Relaxed point defects in Ag3SbS4 (Pmn21)

Each is one defect in a periodic cell, named by the atoms that it adds and removes. Nearby atoms may have rearranged, and its site needn't be the most stable one. Unless it was free, the lattice is the bulk crystal's, which may come from another functional.

N in place of one S atom (Ag18NS23Sb6, charge +1, atomic moments summing to 1.4 μB), relaxed in r2SCAN:
48
Lattice="0 7.1066 -6.7607 8.0635 0 -6.7607 -8.0635 -7.1066 -6.7607" pbc="T T T"
Sb 0.904 -0.378 -17.24
Ag 2.361 2.433 -17.194
N -0.881 -0.119 -15.965
S -1.901 -1.333 -15.837
Ag -0.081 1.014 -13.969
Ag 2.159 -2.174 -13.803
Sb 4.035 1.214 -13.708
Ag 5.909 4.822 -13.704
Ag -0.005 -6.148 -13.555
Sb -4.088 1.281 -13.64
Ag -2.17 -2.307 -13.395
S 1.987 2.298 -13.079
S -2.068 2.327 -12.933
S -2.063 -4.751 -12.793
S -4.183 -0.924 -12.768
S 0.046 -1.288 -12.663
Ag 6.051 1.641 -10.552
Ag 1.836 2.18 -10.561
Ag -6.202 -4.758 -10.422
Ag -1.827 2.283 -10.411
Sb 0.094 -1.301 -10.289
Ag -1.731 -5.119 -10.191
Ag 4.142 -0.939 -10.171
Ag 3.825 6.272 -10.219
Ag -3.91 -1.397 -10.136
S -1.754 -2.611 -9.531
S -6.197 -2.362 -9.491
S 2.073 -2.366 -9.475
S 1.99 4.623 -9.54
S -1.902 4.684 -9.47
S 0.01 0.882 -9.367
S -3.886 1.117 -9.318
S -4.086 -5.615 -9.247
S 3.976 1.445 -9.228
Ag -2.111 -2.352 -7.033
Ag 1.827 4.919 -7.046
Ag 2.064 -2.283 -6.939
Ag 0.053 1.057 -6.763
Sb 4.015 1.292 -6.846
S -6.032 -4.639 -6.167
S -2.111 2.39 -6.132
S 2.074 2.483 -6.144
S -3.946 -0.953 -5.995
S 4.012 -0.935 -5.993
S -0.039 -1.336 -5.874
S -0.103 5.779 -5.696
Sb 0.049 -1.322 -3.51
S 0.055 0.885 -2.627

N in place of one S atom (Ag18NS23Sb6, charge +3), loosely relaxed in r2SCAN:
48
Lattice="0 7.1066 -6.7607 8.0635 0 -6.7607 -8.0635 -7.1066 -6.7607" pbc="T T T"
Sb 1.072 -0.503 -17.361
Ag 2.442 2.514 -17.278
S -1.94 -1.177 -15.723
N -1.027 0.054 -15.702
Ag -0.058 1.042 -13.862
Ag 2.149 -2.232 -13.719
Sb 3.999 1.217 -13.71
Ag 5.926 4.82 -13.709
Ag -0.15 -6.167 -13.608
Sb -4.09 1.252 -13.638
Ag -2.164 -2.433 -13.494
S 1.969 2.326 -13.039
S -4.142 -1.012 -12.868
S -2.102 2.364 -12.94
S -2.094 -4.775 -12.654
S -0.006 -1.279 -12.733
Ag 6.083 1.642 -10.578
Ag 1.898 2.185 -10.519
Ag -6.103 -4.814 -10.39
Ag -1.86 2.345 -10.394
Sb 0.059 -1.277 -10.324
Ag 3.893 6.218 -10.259
Ag -4.076 -1.269 -10.235
Ag 4.117 -0.946 -10.195
Ag -1.606 -4.96 -9.684
S -1.873 -2.496 -9.568
S 2.012 4.626 -9.585
S 2.022 -2.353 -9.505
S -1.899 4.733 -9.473
S -6.224 -2.455 -9.444
S -0.005 0.917 -9.433
S -4.004 -5.71 -9.283
S -3.923 1.152 -9.345
S 4.025 1.429 -9.22
Ag 1.883 4.729 -7.104
Ag -2.072 -2.302 -7.028
Ag 2.048 -2.292 -6.979
Ag 0.007 1.064 -6.851
Sb 4.044 1.272 -6.84
S -6.069 -4.711 -6.202
S -2.129 2.387 -6.151
S 2.066 2.393 -6.117
S -3.97 -0.956 -6.018
S 4.014 -0.98 -6.006
S -0.02 -1.307 -5.904
S -0.004 5.74 -5.775
Sb 0.063 -1.308 -3.54
S 0.09 0.901 -2.641

N in place of one S atom (Ag18NS23Sb6, atomic moments summing to 0.8 μB), relaxed in r2SCAN:
48
Lattice="0 7.1066 -6.7607 8.0635 0 -6.7607 -8.0635 -7.1066 -6.7607" pbc="T T T"
Sb -0.01 -1.146 -17.002
Ag 1.462 2.21 -16.77
S -1.969 -2.303 -16.263
N 0.011 0.681 -16.223
Ag 0.083 1.123 -14.024
Ag -2.03 -2.387 -13.719
Ag 1.959 -2.354 -13.741
Sb 3.997 1.248 -13.671
Ag 5.985 4.808 -13.701
Ag 0.027 -5.939 -13.575
Sb -3.996 1.263 -13.615
S -1.99 2.327 -12.879
S 2.034 2.389 -12.916
S -2.099 -4.734 -12.759
S -3.997 -0.968 -12.817
S -0.025 -1.175 -12.679
Ag -5.945 -4.863 -10.364
Ag 1.93 2.226 -10.39
Sb -0.014 -1.25 -10.317
Ag -1.999 2.251 -10.341
Ag 6.174 2.362 -10.322
Ag -4.079 -1.079 -10.229
Ag 4.007 -1.077 -10.244
Ag 3.964 6.105 -10.207
Ag -1.408 -4.856 -9.815
S -1.954 -2.443 -9.553
S -6.154 -2.385 -9.499
S 1.916 -2.446 -9.541
S -1.946 4.729 -9.486
S 1.936 4.699 -9.517
S -0.04 0.926 -9.386
S -4.176 1.328 -9.298
S 4.055 1.303 -9.281
S -3.828 -5.737 -9.249
Ag -2.143 -2.367 -6.972
Ag 2.053 -2.237 -6.994
Ag 2.03 4.891 -6.991
Sb 4.061 1.282 -6.895
Ag 0.045 1.089 -6.781
S -4.069 -0.97 -6.073
S -2.117 2.374 -6.132
S 2.109 2.442 -6.135
S -5.912 -4.721 -5.99
S 4.02 -0.935 -6.043
S -0.054 -1.299 -5.884
S -0.025 5.882 -5.869
Sb -0.004 -1.24 -3.506
S 0.068 0.99 -2.665

N in place of one S atom (Ag18NS23Sb6, charge +2, atomic moments summing to 0.7 μB), loosely relaxed in r2SCAN:
48
Lattice="0 7.1066 -6.7607 8.0635 0 -6.7607 -8.0635 -7.1066 -6.7607" pbc="T T T"
Ag 2.516 2.513 -17.326
Sb 1.007 -0.505 -17.238
S -2.016 -0.749 -15.736
N -0.555 -0.31 -15.662
Ag 2.044 -2.137 -13.866
Ag 0.2 0.845 -13.745
Sb 4.067 1.202 -13.739
Ag 5.885 4.722 -13.708
Sb -4.005 1.244 -13.564
Ag 0.113 -6.24 -13.526
S 2.066 2.368 -13.108
S -2.019 -4.777 -13.031
Ag -2.379 -2.303 -12.978
S -1.949 2.194 -12.883
S -4.395 -0.962 -12.815
S -0.058 -1.445 -12.594
S 7.833 5.759 -12.361
Ag -2.514 -4.191 -10.687
Ag 6.19 1.642 -10.564
Ag 1.926 2.17 -10.635
Ag 3.24 6.391 -10.542
Ag -5.943 -4.965 -10.377
Ag -3.838 -1.412 -10.257
Ag -1.845 2.259 -10.337
Sb 0.098 -1.279 -10.224
Ag 4.077 -0.957 -10.195
S -6.061 -2.516 -9.542
S 2.066 -2.391 -9.478
S 1.897 4.561 -9.498
S -1.982 4.688 -9.479
S 0.106 0.939 -9.403
S -3.91 1.092 -9.357
S 4.038 1.45 -9.354
S -3.685 -5.973 -9.26
S -1.756 -2.38 -9.205
Ag 1.992 -2.229 -6.977
Sb 4.018 1.282 -6.991
Ag 1.555 4.784 -7.032
Ag 0.106 1.025 -6.82
Ag -2.21 -2.475 -6.631
S -5.976 -4.64 -6.273
S -2.051 2.322 -6.158
S 4.015 -0.934 -6.119
S 2.128 2.431 -6.12
S -4.085 -0.954 -6.001
S -0.064 -1.33 -5.853
Sb -0.012 -1.36 -3.49
S 0.155 0.85 -2.609

Mn in place of one Sb atom (Ag18MnS24Sb5, charge +2), relaxed in r2SCAN:
48
Lattice="0 7.1066 -6.7607 8.0635 0 -6.7607 -8.0635 -7.1066 -6.7607" pbc="T T T"
Ag 1.941 2.352 -17.124
Sb 0.019 -1.241 -17.027
S -1.916 -2.377 -16.218
S -0.006 0.979 -16.152
Ag -1.981 -2.182 -13.689
Ag 1.933 -2.168 -13.685
Ag 5.989 4.768 -13.748
Ag 0 -6.029 -13.586
Ag -0.008 0.996 -13.587
Sb 4.026 1.217 -13.618
Sb -4.026 1.279 -13.619
S -2.083 -4.672 -12.877
S 2.062 2.364 -12.857
S -4.006 -0.953 -12.768
S -2.045 2.374 -12.836
S -0.011 -1.254 -12.316
Ag -6.108 -4.851 -10.35
Ag -1.936 -4.701 -10.327
Ag -1.87 2.154 -10.298
Ag 1.865 2.207 -10.306
Ag 6.1 2.282 -10.33
Mn -0.009 -1.289 -10.239
Ag -3.998 -1.112 -10.2
Ag 3.974 -1.141 -10.184
Ag 4.023 6.039 -10.178
S -1.759 -2.234 -9.555
S 1.696 -2.252 -9.526
S 0.018 0.658 -9.506
S -1.936 4.659 -9.523
S 1.925 4.674 -9.526
S -6.119 -2.403 -9.445
S 3.993 1.251 -9.255
S -3.991 -5.765 -9.237
S -4.035 1.293 -9.24
Ag -2.069 -2.313 -7.028
Ag 2.125 -2.288 -6.988
Ag 0.031 1.107 -6.971
Ag 2.068 4.849 -7.004
Sb 4.026 1.268 -6.863
S -5.984 -4.664 -6.117
S -2.074 2.342 -6.117
S 2.064 2.416 -6.119
S -0.007 -1.281 -5.954
S -4.055 -1.018 -6.021
S 4.071 -0.955 -6.02
S -0.005 5.815 -5.878
Sb -0.013 -1.269 -3.549
S -0.019 0.93 -2.659

Mn in place of one Sb atom (Ag18MnS24Sb5, atomic moments summing to 2 μB), loosely relaxed in r2SCAN:
48
Lattice="0 7.1066 -6.7607 8.0635 0 -6.7607 -8.0635 -7.1066 -6.7607" pbc="T T T"
Ag 1.932 2.398 -17.121
Sb 0.026 -1.234 -17.013
S -1.911 -2.376 -16.223
S 0.003 0.974 -16.149
Ag -1.997 -2.22 -13.696
Ag 1.941 -2.166 -13.699
Ag 5.971 4.783 -13.749
Ag 0.005 -6.025 -13.562
Ag -0.001 0.968 -13.575
Sb 4.017 1.24 -13.645
Sb -4.028 1.274 -13.625
S -2.095 -4.698 -12.85
S -2.063 2.383 -12.862
S 2.074 2.387 -12.863
S -4.024 -0.942 -12.773
S -0.018 -1.285 -12.391
Ag -6.093 -4.84 -10.357
Ag -1.937 -4.713 -10.301
Ag -1.868 2.186 -10.314
Ag 1.868 2.191 -10.317
Ag 6.139 2.295 -10.344
Mn -0.021 -1.305 -10.247
Ag -3.968 -1.114 -10.183
Ag 3.949 -1.11 -10.201
Ag 4.004 6.011 -10.166
S -6.106 -2.395 -9.457
S -1.802 -2.299 -9.527
S 1.766 -2.275 -9.531
S 0.01 0.709 -9.488
S -1.956 4.689 -9.52
S 1.919 4.658 -9.507
S -4.047 1.309 -9.256
S 4.035 1.293 -9.25
S -4 -5.806 -9.246
Ag -2.074 -2.305 -7.036
Ag 2.112 -2.293 -7.032
Ag 0.008 1.079 -6.966
Ag 2.068 4.84 -6.987
Sb 4.031 1.263 -6.874
S -5.972 -4.666 -6.12
S -2.078 2.355 -6.117
S 2.067 2.397 -6.12
S -4.027 -0.979 -6.034
S 4.048 -0.949 -6.012
S -0.002 -1.294 -5.896
S -0.016 5.807 -5.862
Sb -0.013 -1.27 -3.526
S 0.003 0.929 -2.632

Mn in place of one Sb atom (Ag18MnS24Sb5, charge -2, atomic moments summing to 3.7 μB), relaxed in r2SCAN:
48
Lattice="0 7.1066 -6.7607 8.0635 0 -6.7607 -8.0635 -7.1066 -6.7607" pbc="T T T"
Ag 1.969 2.472 -17.124
Sb -0.012 -1.23 -17.018
S -1.968 -2.387 -16.284
S 0.033 0.991 -16.187
Ag 1.969 -2.193 -13.766
Ag -1.993 -2.31 -13.737
Ag 5.969 4.774 -13.732
Ag 0.02 0.901 -13.556
Sb 4.013 1.229 -13.641
Sb -4.019 1.255 -13.632
Ag 0.022 -5.986 -13.535
S -2.057 2.355 -12.85
S -2.109 -4.711 -12.832
S -4.008 -0.969 -12.808
S 2.07 2.366 -12.844
S -0.021 -1.4 -12.577
Ag -6.044 -4.863 -10.325
Ag -1.847 -4.598 -10.253
Mn -0.014 -1.256 -10.285
Ag 1.809 2.14 -10.318
Ag -1.872 2.234 -10.293
Ag 6.122 2.265 -10.305
Ag -4.021 -1.077 -10.222
Ag 3.94 -1.092 -10.226
Ag 3.962 6.04 -10.156
S -6.11 -2.39 -9.534
S 1.901 -2.296 -9.506
S -1.935 -2.228 -9.538
S 1.939 4.641 -9.492
S -1.981 4.732 -9.499
S -0.055 0.829 -9.358
S -3.935 -5.791 -9.262
S -4.069 1.321 -9.248
S 4.011 1.317 -9.238
Ag -2.039 -2.344 -7.07
Ag 2.084 -2.308 -7.058
Ag 2.076 4.822 -6.974
Ag -0.001 1.062 -6.898
Sb 4.032 1.226 -6.86
S -5.949 -4.641 -6.141
S -2.109 2.37 -6.071
S 2.085 2.384 -6.085
S -4.001 -0.985 -6.04
S 4.027 -0.98 -5.985
S 0.001 -1.305 -5.869
S -0.019 5.819 -5.879
Sb -0.007 -1.284 -3.495
S 0.024 0.942 -2.615

Mn in place of one Sb atom (Ag18MnS24Sb5, charge -1, atomic moments summing to 2.8 μB), loosely relaxed in r2SCAN:
48
Lattice="0 7.1066 -6.7607 8.0635 0 -6.7607 -8.0635 -7.1066 -6.7607" pbc="T T T"
Ag 1.964 2.416 -17.112
Sb 0.008 -1.236 -17.005
S -1.934 -2.391 -16.232
S 0.009 0.985 -16.175
Ag -2.019 -2.245 -13.703
Ag 1.902 -2.136 -13.676
Ag 5.978 4.77 -13.738
Ag 0.005 -6.012 -13.553
Ag 0 0.983 -13.594
Sb 4.027 1.226 -13.646
Sb -4.044 1.281 -13.631
S -2.084 2.389 -12.865
S -2.105 -4.697 -12.841
S -4.041 -0.933 -12.781
S 2.092 2.372 -12.849
S -0.088 -1.266 -12.436
Ag -6.08 -4.824 -10.358
Ag -1.924 -4.67 -10.278
Ag -1.852 2.209 -10.313
Ag 1.859 2.175 -10.313
Ag 6.138 2.277 -10.334
Mn 0.018 -1.349 -10.242
Ag -4.029 -1.101 -10.195
Ag 3.966 -1.104 -10.213
Ag 3.999 6.018 -10.159
S -1.887 -2.255 -9.574
S 1.886 -2.308 -9.483
S -0.008 0.72 -9.495
S 1.93 4.649 -9.502
S -1.947 4.7 -9.512
S -6.129 -2.39 -9.437
S -3.991 -5.801 -9.256
S -4.038 1.312 -9.251
S 4.036 1.298 -9.245
Ag -2.062 -2.31 -7.079
Ag 2.125 -2.307 -7.013
Ag 0.008 1.057 -6.99
Ag 2.074 4.826 -6.981
Sb 4.037 1.249 -6.872
S -5.979 -4.643 -6.121
S -2.067 2.343 -6.108
S 2.067 2.378 -6.122
S -4.01 -0.993 -6.039
S 4.062 -0.953 -5.99
S 0.004 -1.306 -5.891
S -0.014 5.808 -5.863
Sb -0.002 -1.277 -3.524
S 0.02 0.928 -2.629

Mn in place of one Sb atom (Ag18MnS24Sb5, charge +1, atomic moments summing to 1.2 μB), relaxed in r2SCAN:
48
Lattice="0 7.1066 -6.7607 8.0635 0 -6.7607 -8.0635 -7.1066 -6.7607" pbc="T T T"
Ag 1.947 2.383 -17.112
Sb 0.036 -1.233 -17.018
S -1.908 -2.379 -16.219
S 0.004 1.001 -16.164
Ag -1.98 -2.172 -13.694
Ag 1.923 -2.142 -13.693
Ag 5.99 4.775 -13.744
Ag 0.001 -5.997 -13.557
Ag 0.004 0.989 -13.614
Sb 4.03 1.233 -13.632
Sb -4.028 1.28 -13.618
S -2.102 -4.669 -12.858
S -2.058 2.395 -12.855
S 2.08 2.385 -12.856
S -4.006 -0.957 -12.764
S -0.018 -1.258 -12.395
Ag -6.102 -4.84 -10.349
Ag -1.946 -4.691 -10.307
Ag -1.874 2.176 -10.309
Ag 1.884 2.206 -10.288
Ag 6.125 2.283 -10.327
Mn -0.01 -1.29 -10.242
Ag -3.971 -1.119 -10.193
Ag 3.949 -1.136 -10.195
Ag 4.016 6.021 -10.183
S -1.797 -2.29 -9.508
S 1.766 -2.285 -9.51
S 0.017 0.746 -9.49
S -1.946 4.676 -9.511
S 1.922 4.672 -9.495
S -6.102 -2.398 -9.443
S -4.032 1.301 -9.251
S 4.02 1.274 -9.253
S -4 -5.797 -9.246
Ag -2.077 -2.293 -7.027
Ag 2.105 -2.299 -7.01
Ag 0.009 1.096 -6.991
Ag 2.076 4.85 -6.976
Sb 4.027 1.265 -6.858
S -5.968 -4.654 -6.111
S -2.071 2.352 -6.102
S 2.062 2.402 -6.114
S -4.046 -1.003 -6.029
S 4.059 -0.968 -6.018
S -0.009 -1.276 -5.906
S -0.007 5.828 -5.869
Sb -0.017 -1.258 -3.524
S -0.003 0.949 -2.627
